Relaxed crystal structures

TlCaCl3 (Cmcm), relaxed in r2SCAN+rVV10:
{"group": "Cmcm", "cell": {"a": 4.039, "b": 13.258, "c": 10.299}, "sites": [["Tl", "4c", 0, 0.2566, 0.25], ["Ca", "4a", 0, 0, 0], ["Cl", "4c", 0, 0.9381, 0.25], ["Cl", "8f", 0, 0.6348, 0.0457]]}

RbMgCl3 (Pm-3m), relaxed in r2SCAN+rVV10:
{"group": "Pm-3m", "cell": {"a": 4.972}, "sites": [["Rb", "1a", 0, 0, 0], ["Mg", "1b", 0.5, 0.5, 0.5], ["Cl", "3c", 0, 0.5, 0.5]]}

RbCdCl3 (Pnma), relaxed in r2SCAN:
{"group": "Pnma", "cell": {"a": 9.038, "b": 4.045, "c": 15.066}, "sites": [["Rb", "4c", 0.0701, 0.25, 0.1742], ["Cd", "4c", 0.3347, 0.25, 0.9446], ["Cl", "4c", 0.2176, 0.25, 0.7928], ["Cl", "4c", 0.3287, 0.25, 0.5047], ["Cl", "4c", 0.4752, 0.25, 0.0993]]}

KMgCl3 (Pnma), relaxed in r2SCAN+rVV10:
{"group": "Pnma", "cell": {"a": 8.702, "b": 3.785, "c": 14.214}, "sites": [["K", "4c", 0.0649, 0.25, 0.1761], ["Mg", "4c", 0.3353, 0.25, 0.9453], ["Cl", "4c", 0.219, 0.25, 0.7926], ["Cl", "4c", 0.327, 0.25, 0.5065], ["Cl", "4c", 0.4788, 0.25, 0.1]]}

AgMgCl3 (R-3), relaxed in r2SCAN:
{"group": "R-3", "cell": {"a": 6.522, "c": 18.181}, "sites": [["Ag", "6c", 0, 0, 0.3628], ["Mg", "6c", 0, 0, 0.1621], ["Cl", "18f", 0.3252, 0.0318, 0.2451]]}

TlMgCl3 (Cmcm), no spin, relaxed in r2SCAN+rVV10:
{"group": "Cmcm", "cell": {"a": 3.702, "b": 13.243, "c": 9.778}, "sites": [["Tl", "4c", 0, 0.2616, 0.25], ["Mg", "4a", 0, 0, 0], ["Cl", "4c", 0, 0.9533, 0.25], ["Cl", "8f", 0, 0.6252, 0.0389]]}

CaInCl3 (Cmcm), relaxed in r2SCAN:
{"group": "Cmcm", "cell": {"a": 4.062, "b": 13.546, "c": 10.384}, "sites": [["In", "4c", 0, 0.2672, 0.25], ["Ca", "4a", 0, 0, 0], ["Cl", "4c", 0, 0.9366, 0.25], ["Cl", "8f", 0, 0.6325, 0.0396]]}

RbMgCl3 (Pm-3m), relaxed in r2SCAN:
{"group": "Pm-3m", "cell": {"a": 5.005}, "sites": [["Rb", "1a", 0, 0, 0], ["Mg", "1b", 0.5, 0.5, 0.5], ["Cl", "3c", 0, 0.5, 0.5]]}
